Relaxed surfaces of CdV7F16 (Immm)

Miller indices refer to the conventional cell with roughly a = 6.8 Å, b = 6.8 Å, c = 13.2 Å. A slab's termination, or an adsorbate's site, needn't be the most stable one. Unless it was free, the lattice is the bulk crystal's, which may come from another functional.

A (101) slab (2 Cd, 32 F and 14 V atoms, net moment 5.1 μB), relaxed in r2SCAN+U with the first 18 atoms held:
48
Lattice="6.8619 0 0 -3.431 7.391 0 0 0 26.3861" pbc="T T F"
F -1.345 7.228 11.067
F 1.345 7.228 11.067
V 3.431 7.271 11.089
F 3.431 5.215 11.433
V 3.431 1.258 11.811
F 0 4.822 12.184
F 2.064 2.654 12.543
F 4.798 2.654 12.543
V 0 2.737 12.586
F 0 0.691 13.03
Cd 3.431 4.208 13.356
F 3.431 0.333 13.683
V 0 5.678 14.127
F -2.064 5.761 14.17
F 2.064 5.761 14.17
F 0 3.594 14.528
V 3.431 7.157 14.902
F 3.431 3.2 15.28
Cd 3.431 6.73 6.269
F 3.431 3.466 7.702
F 1.489 1.705 8.116
F 5.373 1.705 8.116
V 3.431 1.577 8.208
F 0 7.08 8.625
V 0 2.869 8.853
F 3.431 6.438 9.244
F -1.332 4.365 9.525
F 1.332 4.365 9.525
V 3.431 4.44 9.501
F 3.431 2.36 10.044
V 0 5.831 10.281
F 0 1.938 10.658
F 1.356 1.189 15.601
F 5.506 1.189 15.601
V 3.431 1.161 15.666
F 0 6.485 16.058
V 0 2.576 16.414
F 3.431 6.043 16.661
F -1.332 4.043 17.182
F 1.332 4.043 17.182
V 3.431 3.974 17.212
F 3.431 1.995 17.492
V 0 5.543 17.855
F 0 1.32 18.061
V 3.431 6.82 18.496
F -1.487 6.695 18.61
F 1.487 6.695 18.61
F 3.431 4.927 19.017

A (100) slab (3 Cd, 48 F and 21 V atoms, net moment 9 μB), relaxed in r2SCAN+U:
72
Lattice="6.8619 0 0 0 13.0939 0 0 0 24.1046" pbc="T T F"
F 0 0 7.347
F 0 3.273 7.353
F 0 6.547 7.409
F 0 9.821 7.353
F 2.114 4.798 8.531
F 4.748 4.798 8.531
F 2.114 8.295 8.531
F 4.748 8.295 8.531
V 0 1.64 8.556
F 2.131 1.61 8.592
F 4.731 1.61 8.592
V 0 4.883 8.588
Cd 3.431 6.547 8.573
V 0 8.211 8.588
V 0 11.454 8.556
F 2.131 11.484 8.592
F 4.731 11.484 8.592
V 3.431 0 8.715
V 3.431 3.218 8.68
V 3.431 9.876 8.68
F 0 0 9.891
F 0 3.265 9.973
F 0 6.547 9.97
F 0 9.829 9.973
F 3.431 3.285 10.71
F 3.431 9.809 10.71
F 3.431 0 10.753
F 3.431 6.547 10.765
Cd 0 0 12.052
V 3.431 1.676 12.052
F 1.383 1.756 12.052
F 5.479 1.756 12.052
V 0 3.331 12.052
F 1.358 4.933 12.052
V 3.431 4.911 12.052
F 5.504 4.933 12.052
V 0 6.547 12.052
F 1.358 8.161 12.052
V 3.431 8.183 12.052
F 5.504 8.161 12.052
V 0 9.763 12.052
F 1.383 11.338 12.052
F 5.479 11.338 12.052
V 3.431 11.418 12.052
F 3.431 6.547 13.34
F 3.431 0 13.352
F 3.431 3.285 13.394
F 3.431 9.809 13.394
F 0 3.265 14.132
F 0 6.547 14.135
F 0 9.829 14.132
F 0 0 14.214
V 3.431 0 15.39
V 3.431 3.218 15.425
V 3.431 9.876 15.425
V 0 1.64 15.549
F 2.131 1.61 15.512
F 4.731 1.61 15.512
V 0 4.883 15.517
Cd 3.431 6.547 15.532
V 0 8.211 15.517
V 0 11.454 15.549
F 2.131 11.484 15.512
F 4.731 11.484 15.512
F 2.114 4.798 15.574
F 4.748 4.798 15.574
F 2.114 8.295 15.574
F 4.748 8.295 15.574
F 0 6.547 16.695
F 0 0 16.758
F 0 3.273 16.752
F 0 9.821 16.752

A (010) slab (3 Cd, 48 F and 21 V atoms, net moment 9 μB), relaxed in r2SCAN+U:
72
Lattice="6.8598 0 0 0 13.0939 0 0 0 24.1553" pbc="T T F"
F 0 1.81 7.288
F 0 11.284 7.288
F 0 4.949 7.41
F 0 8.145 7.41
Cd 0 0 8.432
F 2.216 0 8.564
F 4.644 0 8.564
V 0 3.322 8.625
F 2.137 3.289 8.591
F 4.722 3.289 8.591
V 0 9.772 8.625
F 2.137 9.805 8.591
F 4.722 9.805 8.591
V 3.43 1.664 8.697
V 3.43 4.905 8.692
V 0 6.547 8.651
F 2.147 6.547 8.661
F 4.713 6.547 8.661
V 3.43 8.189 8.692
V 3.43 11.429 8.697
F 0 1.688 10.001
F 0 4.914 10.022
F 0 8.18 10.022
F 0 11.406 10.001
F 3.43 1.603 10.727
F 3.43 4.777 10.707
F 3.43 8.317 10.707
F 3.43 11.491 10.727
F 1.346 0 12.078
V 3.43 0 12.078
F 5.514 0 12.078
V 0 1.639 12.078
V 3.43 3.204 12.078
F 1.356 3.25 12.078
F 5.504 3.25 12.078
V 0 4.875 12.078
F 1.273 6.547 12.078
Cd 3.43 6.547 12.078
F 5.586 6.547 12.078
V 0 8.219 12.078
F 1.356 9.844 12.078
F 5.504 9.844 12.078
V 3.43 9.89 12.078
V 0 11.455 12.078
F 3.43 1.603 13.429
F 3.43 4.777 13.448
F 3.43 8.317 13.448
F 3.43 11.491 13.429
F 0 4.914 14.133
F 0 8.18 14.133
F 0 1.688 14.154
F 0 11.406 14.154
V 3.43 1.664 15.459
V 0 3.322 15.531
V 3.43 4.905 15.464
V 0 6.547 15.504
F 2.147 6.547 15.495
F 4.713 6.547 15.495
V 3.43 8.189 15.464
V 0 9.772 15.531
V 3.43 11.429 15.459
F 2.216 0 15.592
F 4.644 0 15.592
F 2.137 3.289 15.564
F 4.722 3.289 15.564
F 2.137 9.805 15.564
F 4.722 9.805 15.564
Cd 0 0 15.723
F 0 4.949 16.745
F 0 8.145 16.745
F 0 1.81 16.867
F 0 11.284 16.867

A (110) slab (3 Cd, 48 F and 21 V atoms, net moment 9 μB), relaxed in r2SCAN+U with the first 32 atoms held:
72
Lattice="8.1485 0 0 -2.3718 7.7957 0 0 0 28.604" pbc="T T F"
F 6.164 0.267 11.621
F 3.618 2.173 11.606
F 1.026 4.094 11.606
F -1.539 5.975 11.621
F 6.391 3.139 12.131
F 3.775 5.095 12.145
F 1.143 7.028 12.131
F 0.914 1.233 12.191
V 2.779 0.959 13.081
V 0.109 2.937 13.081
V 5.666 4.858 13.081
V 2.998 6.834 13.081
F 4.645 0.758 14.03
F 1.973 2.663 13.971
F -0.627 4.664 14.03
F 4.889 6.598 14.016
F 4.872 3.629 14.54
F 2.054 5.717 14.54
F 7.418 1.723 14.555
F -0.511 7.599 14.555
V 5.563 1.914 15.506
Cd 2.887 3.897 15.506
V 0.212 5.879 15.506
V 5.776 7.794 15.506
F 6.285 0.194 16.458
F 3.721 2.076 16.473
F 0.903 4.164 16.473
F -1.644 6.07 16.458
F 0.886 1.196 16.996
F 6.402 3.129 16.983
F 3.801 5.13 17.042
F 1.13 7.036 16.983
F 6.52 3.259 7.269
F 3.814 5.148 7.298
F 1.221 7.186 7.269
F 0.97 1.309 7.368
V 5.609 4.803 8.208
V 2.962 6.764 8.208
V 2.766 0.963 8.252
V 0.117 2.926 8.252
F 4.689 0.795 9.127
F -0.604 4.717 9.127
F 4.882 6.588 9.057
F 2.023 2.73 9.191
F 7.341 1.873 9.734
F 4.763 3.729 9.737
F 2.181 5.642 9.737
F -0.345 7.568 9.734
Cd 5.775 7.793 10.637
V 5.476 1.985 10.656
V 2.893 3.904 10.673
V 0.305 5.816 10.656
V 2.769 0.952 17.933
V 0.105 2.926 17.933
V 5.667 4.874 17.929
V 3.014 6.841 17.929
F 2.019 2.725 18.788
F 4.876 6.581 18.848
F 4.649 0.779 18.859
F -0.608 4.675 18.859
F 4.776 3.719 19.395
F 2.168 5.652 19.395
F 7.393 1.819 19.468
F -0.412 7.603 19.468
V 5.465 1.963 20.327
V 2.856 3.854 20.279
V 0.288 5.799 20.327
Cd 5.74 7.746 20.529
F 3.698 2.303 21.257
F 1.127 4.209 21.257
F 6.244 0.464 21.418
F -1.374 6.109 21.418
